Relaxed point defects in NbAgCu2Se4 (P-42m)

Each is one defect in a periodic cell, named by the atoms that it adds and removes. Nearby atoms may have rearranged, and its site needn't be the most stable one. Unless it was free, the lattice is the bulk crystal's, which may come from another functional.

One interstitial H atom (Ag6Cu12HNb6Se24, charge +1), loosely relaxed in r2SCAN:
49
Lattice="5.7015 -5.7015 6.108 5.7015 -5.7015 -6.108 5.7015 11.4031 0" pbc="T T T"
Cu 8.569 0.018 -6.095
Se 7.321 -4.092 -4.891
Se 9.975 4.268 -4.818
H 6.874 -4.539 -3.473
Ag 5.734 0.005 -3.057
Ag 11.424 0.023 -3.044
Ag 11.213 5.508 -2.958
Se 9.977 -9.935 -1.385
Se 7.175 -7.143 -1.351
Se 4.254 -4.23 -1.358
Se 9.973 -4.207 -1.364
Se 1.466 -1.435 -1.387
Se 7.195 -1.431 -1.369
Se 12.88 -1.424 -1.359
Se 4.275 1.457 -1.369
Se 9.969 1.475 -1.358
Se 7.17 4.263 -1.355
Cu 11.364 -8.498 -0.025
Nb 5.721 -5.675 0.017
Cu 8.568 -5.659 -0.004
Nb 11.417 -5.661 0
Cu 5.742 -2.833 -0.019
Cu 11.431 -2.817 0.015
Cu 2.906 -0.054 -0.028
Nb 5.74 0.015 -0.002
Cu 8.58 0.021 0.012
Nb 11.423 0.028 0.008
Cu 14.269 0.054 -0.006
Cu 5.718 2.866 0.011
Cu 11.413 2.873 0.013
Nb 5.72 5.72 0.005
Cu 8.565 5.714 0.013
Cu 5.751 8.561 -0.018
Se 9.951 -7.121 1.361
Se 7.182 -4.216 1.365
Se 12.875 -4.228 1.374
Se 4.289 -1.457 1.361
Se 9.977 -1.426 1.379
Se 7.177 1.47 1.369
Se 12.879 1.485 1.376
Se 4.272 4.271 1.377
Se 9.971 4.274 1.379
Se 7.178 7.173 1.373
Ag 5.732 -5.675 3.033
Ag 5.712 0.038 3.051
Ag 11.432 0.02 3.063
Se 7.162 -1.423 4.741
Se 9.97 1.47 4.746
Nb 5.726 -5.678 6.059

One interstitial H atom (Ag6Cu12HNb6Se24, charge -1), loosely relaxed in r2SCAN:
49
Lattice="5.7015 -5.7015 6.108 5.7015 -5.7015 -6.108 5.7015 11.4031 0" pbc="T T T"
Se 7.147 -4.255 -4.759
Se 9.94 4.258 -4.742
Ag 5.699 -5.693 -3.059
Ag 11.398 -0.004 -3.06
Ag 5.73 -0.032 -2.958
Se 9.942 -9.936 -1.365
Se 7.155 -7.133 -1.35
Se 4.248 -4.242 -1.379
Se 7.205 -1.517 -1.383
Se 4.225 1.474 -1.41
Se 9.946 1.452 -1.385
Se 7.154 4.271 -1.383
Se 7.132 9.944 -1.381
Se 9.912 -4.194 -1.257
Se 12.844 -1.449 -1.349
Cu 11.402 -8.534 0.007
Nb 5.688 -5.679 -0.001
Nb 11.386 -5.682 0.04
Cu 14.237 -5.709 0.004
Cu 5.687 -2.789 -0.017
Cu 2.835 -0.036 -0.009
Cu 8.489 0.001 -0.036
Nb 11.381 0.015 -0.003
Cu 14.243 0.014 0.006
Cu 5.736 2.865 -0.007
Cu 11.383 2.863 -0.013
Nb 5.69 5.707 -0.011
Cu 8.54 5.717 -0.008
Cu 5.686 8.56 -0.001
Cu 8.534 -5.696 0.067
Cu 11.42 -2.824 0.076
Nb 5.611 0.086 0.138
H 4.622 1.075 1.32
Se 9.953 -7.154 1.399
Se 12.863 -4.26 1.404
Se 7.119 -4.234 1.38
Se 4.191 -1.578 1.382
Se 9.934 -1.418 1.372
Se 7.285 1.497 1.372
Se 12.843 1.474 1.357
Se 4.253 4.252 1.35
Se 9.933 4.258 1.354
Se 7.141 7.159 1.361
Ag 11.394 0.018 3.048
Ag 11.383 5.701 3.048
Ag 5.574 0.13 3.102
Se 7.103 -1.406 4.726
Se 9.931 1.46 4.743
Nb 5.693 -5.694 6.098

One interstitial H atom (Ag12Cu24HNb12Se48, atomic moments summing to 0.7 μB), loosely relaxed in r2SCAN:
97
Lattice="-5.7015 -11.4031 -6.108 5.7015 -11.4031 6.108 -11.4031 5.7015 6.108" pbc="T T T"
Ag -5.692 -11.403 -3.052
Se -1.467 -15.654 -1.372
Se -7.151 -9.95 -1.371
Se -9.963 -7.161 -1.357
Se -4.238 -7.145 -1.364
Se -1.453 -4.245 -1.356
Se -4.253 -12.851 -1.342
Se -1.505 -9.902 -1.282
Cu -11.407 -8.559 -0.051
Cu -8.558 -5.722 -0.059
Nb -5.703 -17.097 0.028
Cu -2.847 -17.093 0.022
Cu -5.695 -14.249 0.031
Cu -8.556 -11.397 -0.01
Nb -5.712 -11.397 0.009
Nb -0.027 -11.384 0.012
Cu -5.698 -8.545 -0.009
Cu 0.011 -8.538 0.04
Cu -14.266 -5.766 0.006
Nb -5.697 -5.694 -0.009
Cu -2.845 -5.693 0.014
Nb -0.001 -5.692 0.01
Cu -5.699 -2.843 -0.007
Cu 0.002 -2.845 0.011
Cu -2.87 -11.406 0.054
Nb -11.444 -5.67 0.095
Se -12.891 -7.304 1.326
Se -7.15 -7.15 1.349
Se -9.807 -4.227 1.323
Se -1.439 -18.545 1.371
Se -4.253 -15.654 1.401
Se -1.451 -12.86 1.381
Se -7.168 -12.849 1.37
Se -9.96 -9.956 1.355
Se -4.274 -9.943 1.39
Se -1.447 -7.133 1.394
Se -15.649 -4.262 1.355
Se -4.256 -4.244 1.368
Se -7.153 -1.451 1.359
Se -1.452 -1.447 1.369
H -12.365 -4.744 1.567
Ag 0.027 -17.096 3.043
Ag -11.418 -11.397 3.047
Ag -5.709 -5.706 3.046
Ag -5.698 -0.016 3.05
Ag -5.704 -17.112 3.115
Ag -5.722 -11.408 3.062
Ag -0.002 -11.399 3.062
Ag 0.011 -5.681 3.074
Ag -11.535 -5.575 3.064
Ag -11.419 0.005 3.057
Se -1.438 -15.651 4.719
Se -9.955 -12.846 4.737
Se -4.249 -12.844 4.746
Se 1.456 -12.845 4.744
Se -7.154 -9.943 4.744
Se -1.447 -9.939 4.75
Se 4.245 -9.941 4.747
Se -10.025 -7.101 4.679
Se -4.25 -7.144 4.746
Se -7.16 -4.247 4.728
Se -4.249 -1.459 4.741
Se -9.963 -1.447 4.749
Se -7.162 1.432 4.717
Se -7.162 -15.657 4.775
Se 1.45 -7.143 4.768
Se -1.448 -4.244 4.766
Cu -5.668 -14.252 6.133
Cu -11.398 -14.245 6.111
Nb -11.405 -11.392 6.098
Cu -8.553 -11.392 6.102
Nb -5.702 -11.394 6.109
Cu -2.846 -11.39 6.114
Nb 0.002 -11.396 6.109
Cu 2.854 -11.393 6.116
Nb 5.695 -11.401 6.102
Cu -11.418 -8.539 6.081
Cu -5.699 -8.543 6.111
Cu 0.003 -8.544 6.133
Cu -8.581 -5.705 6.064
Nb -5.714 -5.696 6.099
Cu -2.85 -5.696 6.125
Cu -5.705 -2.848 6.103
Cu -8.553 0.005 6.107
Nb -5.707 -0.006 6.098
Se -7.179 -7.148 7.448
Se -7.154 -12.846 7.47
Se 1.452 -9.952 7.485
Se -9.954 -9.927 7.45
Se -4.254 -9.944 7.48
Se -1.453 -7.144 7.498
Se -9.945 -4.259 7.478
Se -4.269 -4.253 7.479
Se -7.158 -1.452 7.468
Se -9.945 1.458 7.479
Ag -5.739 -5.705 9.155
Se -4.275 -7.161 10.832
